Relaxed point defects in Sr3SnO (Pm-3m)

Each is one defect in a periodic cell, named by the atoms that it adds and removes. Nearby atoms may have rearranged, and its site needn't be the most stable one. Unless it was free, the lattice is the bulk crystal's, which may come from another functional.

One interstitial H atom (HO8Sn8Sr24), relaxed in r2SCAN+rVV10 with the lattice free:
41
Lattice="10.2588 0 0 0 10.2406 0 0 0 10.2406" pbc="T T T"
H 2.568 0.014 0.011
Sn 5.268 0.014 0.011
Sn 10.126 0.014 0.011
Sr 2.568 2.529 0.011
Sr 7.697 2.597 0.011
Sn 0.011 5.135 0.011
Sn 5.125 5.135 0.011
Sr 2.568 7.74 0.011
Sr 7.697 7.672 0.011
Sr 2.568 0.014 2.526
Sr 7.697 0.014 2.594
Sr 0 2.587 2.583
O 2.568 2.564 2.561
Sr 5.135 2.587 2.583
O 7.697 2.582 2.579
Sr 2.568 5.135 2.55
Sr 7.697 5.135 2.575
Sr 0 7.683 2.583
O 2.568 7.705 2.561
Sr 5.135 7.683 2.583
O 7.697 7.687 2.579
Sn 0.011 0.014 5.131
Sn 5.125 0.014 5.131
Sr 2.568 2.554 5.131
Sr 7.697 2.578 5.131
Sn 0.008 5.135 5.131
Sn 5.128 5.135 5.131
Sr 2.568 7.716 5.131
Sr 7.697 7.691 5.131
Sr 2.568 0.014 7.737
Sr 7.697 0.014 7.669
Sr 0 2.587 7.679
O 2.568 2.564 7.702
Sr 5.135 2.587 7.679
O 7.697 2.582 7.684
Sr 2.568 5.135 7.712
Sr 7.697 5.135 7.688
Sr 0 7.683 7.679
O 2.568 7.705 7.702
Sr 5.135 7.683 7.679
O 7.697 7.687 7.684

Na in place of one Sr atom (NaO10Sn10Sr29, atomic moments summing to 0.2 μB), loosely relaxed in r2SCAN+rVV10:
50
Lattice="-5.1212 0 -10.2423 5.1212 -10.2423 0 -10.2423 0 5.1212" pbc="T T T"
Na -4.775 -7.411 -8.077
O -2.288 -7.616 -7.858
Sr -7.278 -5.116 -7.835
Sr -2.37 -5.099 -7.813
O -7.436 -2.525 -7.803
Sr -4.9 -2.408 -7.821
Sr -2.793 -10.096 -7.726
O -4.891 -9.056 -6.611
Sr -6.89 -7.743 -5.506
Sr -2.662 -7.706 -5.368
Sn 0.263 -10.202 -5.28
Sr -7.34 -2.545 -5.277
Sn -9.875 -10.189 -5.247
Sn -9.924 -5.134 -5.227
Sn -4.824 -5.045 -5.177
Sr -12.574 -2.581 -5.248
Sr -2.249 -2.572 -5.231
Sn -9.941 -0.147 -4.931
Sr 0.224 -7.661 -2.836
Sr 2.843 -10.208 -2.685
Sr -10.122 -7.727 -2.727
O -2.262 -7.647 -2.691
Sr -2.159 -5.058 -2.699
Sr -7.416 -5.014 -2.747
Sr -9.965 -2.627 -2.664
Sr -4.795 -2.556 -2.68
O -12.528 -2.521 -2.673
O -7.391 -2.546 -2.697
O -2.233 -2.503 -2.695
Sr -2.2 -10.23 -2.649
Sr -12.569 -0.056 -2.635
Sr -4.662 -7.596 -2.448
Sn -9.935 -5.111 -0.169
Sn 0.288 -5.04 -0.172
Sn -4.811 -0.049 -0.223
Sn -4.818 -10.204 -0.149
Sr -2.123 -7.658 -0.083
Sr 2.76 -7.671 -0.14
Sn -4.82 -5.111 -0.124
Sr -7.385 -2.513 -0.109
Sr -2.242 -2.478 -0.121
Sr -7.359 -7.617 0.009
O -7.416 -7.658 2.43
O -2.267 -7.612 2.36
Sr -4.819 -2.819 2.437
O -7.321 -2.527 2.446
Sr -9.871 -2.367 2.427
Sr -1.792 -10.124 2.472
Sr -4.739 -7.706 2.543
Sr -7.461 -5.107 2.474

N in place of one O atom (NO9Sn10Sr30, charge -1), relaxed in r2SCAN+rVV10:
50
Lattice="-5.1212 0 -10.2423 5.1212 -10.2423 0 -10.2423 0 5.1212" pbc="T T T"
Sr -5.129 -7.69 -7.683
O -2.592 -7.693 -7.678
Sr -7.674 -5.129 -7.68
Sr -2.553 -5.138 -7.685
O -7.671 -2.565 -7.682
Sr -5.108 -2.563 -7.686
O -2.552 -2.601 -7.686
Sr -7.672 -0.002 -7.681
Sr -7.682 -7.685 -5.091
Sr -2.553 -7.681 -5.123
Sn -10.254 -5.107 -5.137
Sn -5.102 -5.108 -5.14
Sn -0.009 -5.107 -5.103
Sr -12.796 -2.564 -5.119
Sr -7.676 -2.57 -5.114
Sr -2.557 -2.555 -5.13
Sn -10.223 -0.018 -5.145
Sn -5.13 -0.015 -5.108
Sr -7.673 -10.217 -2.566
Sr -2.56 -10.234 -2.562
Sr 2.565 -10.24 -2.567
Sr -10.206 -7.686 -2.552
N -7.677 -7.685 -2.561
Sr -5.149 -7.68 -2.571
O -2.518 -7.677 -2.567
Sr 0.018 -7.677 -2.567
Sr -7.68 -5.154 -2.561
Sr -2.563 -5.127 -2.571
Sr -10.237 -2.562 -2.565
Sr -5.126 -2.565 -2.564
O -2.562 -2.562 -2.563
Sr 0.001 -2.567 -2.565
O -7.68 -2.526 -2.558
O 2.571 -7.683 -2.523
Sr -7.672 -7.681 -0.034
Sr -2.56 -7.679 -0.015
Sr 2.57 -7.689 0.012
Sn -5.1 -5.104 0.012
Sn 0.007 -5.122 0
Sr -7.677 -2.563 -0.006
Sr -2.555 -2.563 -0.001
Sn -10.22 -0.016 0.01
Sn -5.117 -0.001 -0.001
Sn -0.01 -0.023 -0.016
O -2.561 -7.684 2.521
Sr -2.559 -10.24 2.557
Sr -5.116 -7.685 2.557
Sr -7.671 -5.127 2.556
O -7.677 -2.562 2.559
Sr -5.113 -2.558 2.56

N in place of one O atom (NO9Sn10Sr30, charge +1), loosely relaxed in r2SCAN+rVV10:
50
Lattice="-5.1212 0 -10.2423 5.1212 -10.2423 0 -10.2423 0 5.1212" pbc="T T T"
Sr -5.182 -7.666 -7.888
Sr -2.246 -10.157 -7.8
O -2.994 -7.695 -7.8
N -1.581 -7.701 -7.794
Sr -2.279 -5.218 -7.801
Sr -4.884 -2.631 -7.776
O -7.44 -2.533 -7.793
Sr -7.457 -7.682 -5.362
Sr -2.262 -7.685 -5.32
Sr -7.415 -2.485 -5.262
Sn -4.942 -10.224 -5.209
Sn -9.942 -5.072 -5.245
Sn -4.935 -5.145 -5.21
Sr -12.557 -2.609 -5.229
Sr -2.315 -2.619 -5.22
Sn -15.07 -0.049 -5.242
Sn -4.806 -0.029 -5.196
Sr -4.743 -7.689 -2.738
O -2.308 -7.682 -2.694
Sr -2.271 -5.12 -2.687
Sr -7.346 -4.946 -2.687
O -12.546 -2.623 -2.659
Sr -9.984 -2.6 -2.67
O -2.304 -2.566 -2.658
O -7.42 -2.523 -2.678
Sr -4.834 -2.518 -2.668
Sr -12.548 -0.184 -2.656
Sr -7.394 0 -2.693
Sr 0.245 -7.68 -2.627
Sr -9.673 -7.642 -2.599
Sr -2.308 -0.017 -2.605
Sn -4.912 -10.232 -0.138
Sr -2.424 -7.679 -0.132
Sn -9.919 -5.102 -0.079
Sn -4.913 -5.13 -0.132
Sn 0.195 -5.119 -0.117
Sr -7.422 -2.553 -0.096
Sr -2.296 -2.522 -0.09
Sn -4.93 -0.01 -0.12
Sr 2.85 -7.68 -0.013
Sr -7.359 -7.69 0.073
O -2.488 -7.679 2.425
Sr -2.433 -5.058 2.434
Sr -7.528 -0.044 2.449
O -7.443 -7.683 2.507
Sr -4.922 -7.686 2.534
Sr -7.426 -5.103 2.504
Sr -9.996 -2.59 2.461
O -7.434 -2.563 2.455
Sr -4.878 -2.467 2.459

Ag in place of one Sr atom (AgO10Sn10Sr29, charge +1), loosely relaxed in r2SCAN+rVV10:
50
Lattice="-5.1212 0 -10.2423 5.1212 -10.2423 0 -10.2423 0 5.1212" pbc="T T T"
Ag -0.889 -7.64 -7.706
Sr -2.552 -4.994 -7.716
Sr -5.255 -2.709 -7.69
O -7.794 -2.582 -7.68
O -2.703 -2.497 -7.69
Sr -7.675 -0.1 -7.668
Sr -5.369 -7.661 -7.557
Sn -10.418 -5.025 -5.219
Sn -5.191 -10.196 -5.145
Sn -5.186 -5.168 -5.138
Sn -0.154 -5.033 -5.058
Sr -7.808 -2.603 -5.091
Sr -12.904 -2.489 -5.138
Sr -2.717 -2.537 -5.119
Sr -8.104 -7.686 -5.036
Sr -2.517 -7.713 -5.022
Sn -5.276 -0.118 -5.032
Sr -8.084 -10.151 -2.56
O -8.849 -7.744 -2.575
Sr -5.058 -7.71 -2.591
O 2.427 -7.686 -2.614
O -7.32 -7.621 -2.573
Sr -8.113 -5.201 -2.575
Sr -5.282 -2.723 -2.552
O -2.693 -2.586 -2.551
Sr -0.137 -2.541 -2.573
Sr -10.392 -2.333 -2.57
Sr -2.74 -0.039 -2.6
O -2.569 -7.692 -2.529
Sr -2.639 -5.111 -2.55
O -7.848 -2.607 -2.544
Sr -7.682 -0.04 -2.528
Sr -0.068 -7.67 -2.442
Sr -8.061 -7.691 -0.107
Sr 2.559 -7.677 -0.104
Sn -0.187 -0.075 -0.081
Sn -5.25 -10.226 -0.013
Sr -2.632 -7.668 0.023
Sn -5.245 -5.132 -0.016
Sn -0.062 -5.142 0.025
Sr -7.812 -2.584 -0.005
Sr -2.707 -2.587 -0.009
Sn -0.086 -10.203 0.057
Sr -5.306 -7.694 2.362
Sr -7.773 -5.087 2.533
O -7.812 -2.533 2.545
Sr -5.243 -2.487 2.541
Sr -2.711 -10.23 2.563
O -2.723 -7.679 2.595
Sr -2.772 -5.127 2.591

Ag in place of one Sr atom (AgO10Sn10Sr29, charge -3), relaxed in r2SCAN+rVV10:
50
Lattice="-5.1212 0 -10.2423 5.1212 -10.2423 0 -10.2423 0 5.1212" pbc="T T T"
Sr -2.279 -10.138 -7.693
O -2.855 -7.686 -7.673
Sr -2.283 -5.248 -7.674
Sr -5.068 -2.731 -7.707
O -7.628 -2.561 -7.703
Sr -5.186 -7.661 -7.578
Sr -2.239 -7.707 -5.252
Sn -10.239 -4.977 -5.239
Sn -5.096 -10.233 -5.122
Sn -5.108 -5.153 -5.121
Sr -12.773 -2.574 -5.112
Sr -7.667 -2.551 -5.127
Sr -2.561 -2.56 -5.142
Sr -7.971 -7.663 -4.996
Sn -5.09 -0.142 -5.01
Sr -5.014 -7.717 -2.671
Sr -2.453 -10.233 -2.595
Sr -7.946 -10.12 -2.578
O -7.343 -7.689 -2.576
O -2.419 -7.69 -2.565
Ag -10.225 -7.638 -2.555
Sr -7.911 -5.229 -2.553
Sr -2.516 -5.145 -2.613
Sr -5.139 -2.717 -2.551
O -12.781 -2.56 -2.566
O -7.687 -2.573 -2.551
O -2.558 -2.596 -2.564
Sr -2.615 -0.012 -2.56
Sr -10.25 -2.395 -2.548
Sr 0.099 -7.617 -2.413
Sr -7.893 -7.683 -0.152
Sn -5.106 -10.23 -0.033
Sr -2.549 -7.687 -0.007
Sn -5.104 -5.123 -0.021
Sn 0.031 -5.121 0.021
Sr -7.651 -2.572 -0.003
Sr -2.555 -2.558 -0.009
Sn -5.097 -0.002 0.004
Sr 2.808 -7.685 0.142
Sn -10.216 -4.987 0.12
Sr -5.172 -7.751 2.395
Sr -5.053 -2.405 2.54
Sr -2.57 -10.231 2.591
O -7.656 -7.688 2.556
O -2.655 -7.687 2.555
Sr -7.593 -5.12 2.551
Sr -2.636 -5.147 2.582
Sr -10.218 -2.57 2.557
O -7.636 -2.538 2.552
Sn -10.231 -0.146 4.981

Ag in place of one Sr atom (AgO10Sn10Sr29, atomic moments summing to 0.3 μB), loosely relaxed in r2SCAN+rVV10:
50
Lattice="-5.1212 0 -10.2423 5.1212 -10.2423 0 -10.2423 0 5.1212" pbc="T T T"
Ag -0.885 -7.635 -7.725
Sr -2.551 -4.991 -7.71
Sr -5.252 -2.707 -7.679
O -7.792 -2.581 -7.684
O -2.703 -2.493 -7.699
Sr -7.688 -0.098 -7.661
Sr -5.361 -7.662 -7.555
Sn -5.211 -10.201 -5.156
Sn -10.418 -5.038 -5.193
Sn -5.219 -5.173 -5.144
Sn -0.166 -5.052 -5.066
Sr -7.812 -2.602 -5.096
Sr -12.906 -2.504 -5.148
Sr -2.716 -2.527 -5.126
Sr -8.099 -7.678 -5.03
Sr -2.507 -7.714 -5.028
Sn -5.277 -0.109 -5.04
Sr -8.079 -10.144 -2.551
O -8.845 -7.74 -2.569
Sr -5.048 -7.7 -2.589
O 2.43 -7.68 -2.616
O -7.306 -7.626 -2.578
Sr -8.106 -5.202 -2.557
Sr -5.28 -2.733 -2.561
O -2.692 -2.587 -2.559
Sr -0.131 -2.551 -2.563
Sr -10.389 -2.331 -2.569
Sr -2.75 -0.034 -2.593
O -2.563 -7.694 -2.53
Sr -2.63 -5.11 -2.548
O -7.844 -2.604 -2.55
Sr -7.676 -0.04 -2.528
Sr -0.066 -7.66 -2.445
Sr -8.052 -7.68 -0.111
Sr 2.541 -7.673 -0.107
Sn -0.184 -0.062 -0.07
Sn -5.259 -10.232 -0.015
Sr -2.624 -7.666 0.023
Sn -0.078 -5.153 0.032
Sn -5.26 -5.142 -0.018
Sr -7.809 -2.581 -0.014
Sr -2.703 -2.583 -0.015
Sn -0.099 -10.213 0.056
Sr -5.3 -7.706 2.363
Sr -7.77 -5.085 2.536
O -7.809 -2.528 2.537
Sr -2.703 -10.224 2.567
O -2.722 -7.676 2.593
Sr -2.774 -5.128 2.599
Sr -5.24 -2.492 2.554

Ag in place of one Sr atom (AgO20Sn20Sr59, charge -1), relaxed in r2SCAN+rVV10:
100
Lattice="5.1212 10.2423 10.2423 10.2423 -5.1212 10.2423 5.1212 10.2423 -10.2423" pbc="T T T"
Sr 7.439 12.813 -5.228
Sr 7.654 7.712 -5.15
Sn 5.132 10.155 -5.044
Sr 10.215 12.814 -2.68
Sr 2.587 5.117 -2.597
Sr 7.693 5.125 -2.584
O 7.69 7.682 -2.577
Sr 10.222 7.686 -2.648
Sr 7.681 10.255 -2.592
O 7.666 12.81 -2.583
Sr 7.685 15.364 -2.582
Sr 5.133 7.674 -2.545
Sr 2.83 2.567 -0.003
Sr 7.666 2.561 -0.004
Sn 5.154 5.131 -0.016
Sn 10.232 5.119 -0.017
Sr 7.719 7.688 -0.006
Sr 12.553 7.681 -0.004
Sn 5.123 10.243 0.013
Sn 10.225 10.254 -0.017
Sr 7.756 12.81 -0.008
Sr 12.746 12.781 -0.006
Sn 10.256 15.371 -0.01
Ag 15.374 7.684 1.07
Sr 2.354 0.126 2.528
O 2.756 2.567 2.535
Sr 10.3 2.641 2.538
O 12.841 2.576 2.548
Sr 7.695 5.124 2.534
Sr 13.039 5.247 2.529
Sr 5.082 7.599 2.54
O 12.625 7.682 2.535
Sr 13.033 10.12 2.53
O 12.83 12.793 2.543
Sr 12.806 15.364 2.541
Sr 10.253 17.858 2.55
O 12.793 17.939 2.544
O 7.738 2.574 2.565
O 7.642 7.673 2.564
Sr 7.642 10.224 2.552
Sr 10.279 12.715 2.595
O 7.691 12.794 2.551
Sr 7.698 15.355 2.559
Sr 5.16 2.558 2.684
Sr 10.222 7.697 2.681
Sr 13.065 7.678 5.017
Sn 5.127 0.005 5.112
Sn 10.261 -0.002 5.126
Sr 7.763 2.577 5.118
Sr 12.82 2.592 5.102
Sn 5.123 5.125 5.128
Sn 10.26 5.121 5.129
Sr 7.623 7.672 5.118
Sn 10.256 10.244 5.115
Sr 7.65 12.797 5.11
Sr 12.85 12.777 5.093
Sn 10.254 15.348 5.107
Sn 15.374 15.384 5.103
Sn 15.375 10.333 5.201
Sr 10.287 7.681 7.563
Sr 12.82 10.236 7.649
Sr 10.281 12.801 7.594
Sr 17.918 15.373 7.646
O 7.671 -2.554 7.675
Sr 7.663 0.002 7.66
O 12.804 2.55 7.685
O 7.688 2.558 7.671
Sr 10.256 2.555 7.69
Sr 7.692 5.123 7.699
Sr 12.823 5.126 7.658
Sr 5.127 7.693 7.69
O 7.694 7.688 7.671
O 12.837 7.681 7.659
Sr 7.724 10.246 7.658
O 7.711 12.801 7.675
O 12.813 12.809 7.666
Sr 15.37 12.818 7.698
O 17.942 12.82 7.686
Sr 10.252 -2.558 7.785
Sr 15.373 7.683 7.785
Sn 10.247 0.057 10.2
Sr 12.825 2.549 10.245
Sn 10.25 5.118 10.237
Sr 7.757 7.707 10.235
Sr 12.747 7.683 10.236
Sn 5.136 10.19 10.201
Sn 10.282 10.233 10.226
Sr 17.924 12.814 10.245
Sn 15.383 10.249 10.256
Sr 15.372 7.688 12.748
Sr 12.584 -0.119 12.769
Sr 10.249 2.636 12.791
O 12.783 2.554 12.791
Sr 12.812 5.137 12.802
O 12.811 7.699 12.794
Sr 10.225 7.769 12.837
Sr 12.858 10.266 12.792
Sr 12.806 2.534 15.346
Sn 15.362 5.129 15.37
Sr 12.857 7.695 15.353

One O vacancy (O9Sn10Sr30), relaxed in r2SCAN+rVV10:
49
Lattice="-5.1212 0 -10.2423 5.1212 -10.2423 0 -10.2423 0 5.1212" pbc="T T T"
Sr -5.112 -7.683 -7.688
O -2.579 -7.691 -7.686
Sr -0.072 -7.689 -7.69
Sr -2.564 -5.122 -7.686
O -7.676 -2.565 -7.685
Sr -5.123 -2.571 -7.683
O -2.559 -2.582 -7.68
Sr -7.692 -0.014 -7.687
Sr -7.67 -7.679 -5.196
Sr -2.557 -7.683 -5.123
Sn -10.244 -5.119 -5.126
Sn -5.115 -5.118 -5.12
Sn -0.003 -5.116 -5.114
Sr -12.802 -2.574 -5.129
Sr -2.557 -2.576 -5.112
Sr -7.679 -2.545 -5.131
Sn -10.23 -0.007 -5.13
Sn -5.118 -0.005 -5.121
Sr -5.044 -7.675 -2.553
O -2.536 -7.676 -2.56
Sr -0.001 -7.687 -2.554
Sr -2.541 -5.11 -2.555
Sr -7.679 -5.049 -2.563
Sr -10.237 -2.561 -2.561
Sr -5.109 -2.552 -2.56
O -2.557 -2.559 -2.558
O -7.674 -2.543 -2.563
Sr -12.796 -0.078 -2.561
Sr -7.668 -0.004 -2.558
Sr -2.552 -0.01 -2.552
O 2.566 -7.684 -2.541
Sr -2.542 -7.683 0.006
Sr 2.551 -7.682 -0.008
Sn -5.11 -5.118 -0.001
Sn 0.005 -5.119 -0.002
Sr -7.676 -2.55 0.006
Sr -2.558 -2.563 0
Sn -10.232 -0.003 0.002
Sn -5.116 -0.003 -0.001
Sn -0.002 -0.006 -0.002
Sr -7.683 -7.687 0.072
O -2.558 -7.681 2.54
Sr -7.674 -0.008 2.55
Sr -5.117 -7.685 2.559
Sr -7.681 -5.114 2.569
Sr -2.564 -5.112 2.551
Sr -10.236 -2.558 2.559
O -7.677 -2.561 2.56
Sr -5.117 -2.569 2.559

One O vacancy (O19Sn20Sr60, charge +1, atomic moments summing to 0.2 μB), relaxed in r2SCAN+rVV10:
99
Lattice="5.1212 10.2423 10.2423 10.2423 -5.1212 10.2423 5.1212 10.2423 -10.2423" pbc="T T T"
Sr 7.676 7.659 -5.105
Sn 5.133 10.258 -5.134
Sr 7.681 12.803 -4.988
Sr 7.682 5.116 -2.554
Sr 5.121 7.682 -2.561
O 7.678 7.675 -2.555
Sr 10.237 7.683 -2.57
Sr 7.68 10.227 -2.533
O 7.682 12.803 -2.54
Sr 10.258 12.801 -2.534
Sr 2.562 2.561 -0.134
Sn 0.012 0.015 0.013
Sn 5.11 5.106 0.013
Sn 10.241 5.122 0
Sr 7.685 7.672 0.002
Sr 12.777 7.687 -0.017
Sn 5.123 10.242 0
Sn 10.243 10.245 -0.001
Sr 7.682 12.803 0.01
Sn 10.241 15.365 0
Sr 2.555 -0.129 2.561
Sr 5.252 2.562 2.561
O 7.699 2.558 2.561
Sr 10.245 2.553 2.561
O 12.798 2.56 2.561
Sr 7.709 5.132 2.561
Sr 12.776 5.11 2.56
Sr 5.141 7.706 2.56
O 7.687 7.683 2.56
Sr 10.24 7.69 2.56
O 12.786 7.685 2.56
Sr 15.233 7.681 2.56
Sr 7.695 10.246 2.56
Sr 12.782 10.261 2.56
O 7.682 12.803 2.56
Sr 10.24 12.816 2.561
O 12.802 12.807 2.561
Sr 12.796 15.362 2.56
Sr 10.223 17.9 2.56
O 12.8 17.909 2.56
Sn 5.106 0.012 5.11
Sn 10.242 -0.002 5.122
Sr 7.708 2.556 5.138
Sr 12.8 2.571 5.119
Sn 5.11 5.107 5.108
Sn 10.244 5.121 5.121
Sr 7.685 7.672 5.119
Sr 12.779 7.687 5.138
Sn 5.123 10.242 5.121
Sn 10.243 10.245 5.121
Sn 15.379 10.23 5.11
Sr 7.681 12.803 5.111
Sr 12.814 12.805 5.119
Sn 10.241 15.364 5.121
Sn 15.363 15.363 5.121
O 7.675 -2.557 7.676
Sr 10.227 -2.558 7.655
Sr 7.682 0 7.682
Sr 12.805 0.016 7.654
O 7.689 2.557 7.688
Sr 10.248 2.56 7.691
O 12.807 2.567 7.676
Sr 7.681 5.116 7.675
Sr 12.804 5.126 7.675
Sr 5.121 7.682 7.682
O 7.678 7.675 7.676
Sr 10.238 7.683 7.691
O 12.796 7.686 7.688
Sr 15.348 7.684 7.71
Sr 7.681 10.227 7.653
Sr 12.803 10.243 7.682
Sr 17.926 10.258 7.71
O 7.682 12.803 7.661
Sr 10.258 12.801 7.654
O 12.81 12.799 7.676
Sr 15.368 12.802 7.672
O 17.928 12.81 7.688
Sr 17.925 15.369 7.688
Sr 7.691 2.562 10.245
Sr 12.809 2.584 10.226
Sn 10.243 5.122 10.243
Sr 7.676 7.659 10.226
Sr 12.792 7.68 10.245
Sn 15.363 10.24 10.242
Sr 12.827 12.798 10.226
Sr 17.922 12.814 10.245
Sn 10.258 -0.012 10.254
Sn 10.227 10.255 10.254
Sr 12.809 0.13 12.802
Sr 10.232 2.584 12.803
O 12.806 2.576 12.803
Sr 12.81 5.123 12.803
Sr 10.253 7.659 12.803
O 12.804 7.678 12.803
Sr 15.366 7.67 12.803
Sr 12.824 10.224 12.803
Sr 17.911 10.24 12.803
Sr 12.808 2.584 15.38
Sr 12.793 7.681 15.361

One O vacancy (O9Sn10Sr30, charge +2), relaxed in HSE06:
49
Lattice="-5.1212 0 -10.2423 5.1212 -10.2423 0 -10.2423 0 5.1212" pbc="T T T"
Sr -5.106 -7.679 -7.698
O -2.575 -7.683 -7.685
Sr -0.149 -7.695 -7.708
Sr -2.579 -5.114 -7.686
O -7.691 -2.562 -7.684
Sr -5.144 -2.587 -7.681
O -2.564 -2.585 -7.681
Sr -7.713 -0.015 -7.7
Sr -7.675 -7.674 -5.276
Sn 0.024 -10.218 -5.159
Sn -10.213 -10.223 -5.1
Sn -5.144 -10.206 -5.081
Sr -2.557 -7.683 -5.122
Sn -10.205 -5.149 -5.092
Sn -5.137 -5.147 -5.085
Sr -12.805 -2.571 -5.137
Sr -2.564 -2.597 -5.107
Sr -7.669 -2.533 -5.139
O -2.538 -7.683 -2.56
Sr -7.653 -4.963 -2.571
Sr -10.239 -2.563 -2.56
O -2.544 -2.562 -2.561
O -7.671 -2.539 -2.565
Sr -5.091 -2.537 -2.561
Sr -12.824 -0.16 -2.554
Sr -7.651 -0.009 -2.552
Sr -4.963 -7.672 -2.538
Sr -0.008 -7.69 -2.544
O 2.561 -7.685 -2.546
Sr -2.521 -5.108 -2.545
Sr -2.539 -0.017 -2.526
Sn -5.15 -10.216 -0.034
Sr -2.529 -7.685 0.015
Sr 2.543 -7.684 -0.017
Sn -10.21 -5.159 -0.043
Sn -5.141 -5.144 -0.023
Sn 0.005 -5.118 -0.006
Sr -7.669 -2.551 0.012
Sr -2.555 -2.562 -0.002
Sn -5.117 -0.005 0.006
Sr -7.681 -7.692 0.154
O -2.554 -7.681 2.544
Sr -2.575 -5.106 2.526
Sr -7.674 -0.014 2.537
Sr -5.118 -7.683 2.564
Sr -7.678 -5.11 2.582
Sr -10.231 -2.551 2.555
O -7.678 -2.562 2.559
Sr -5.125 -2.574 2.568
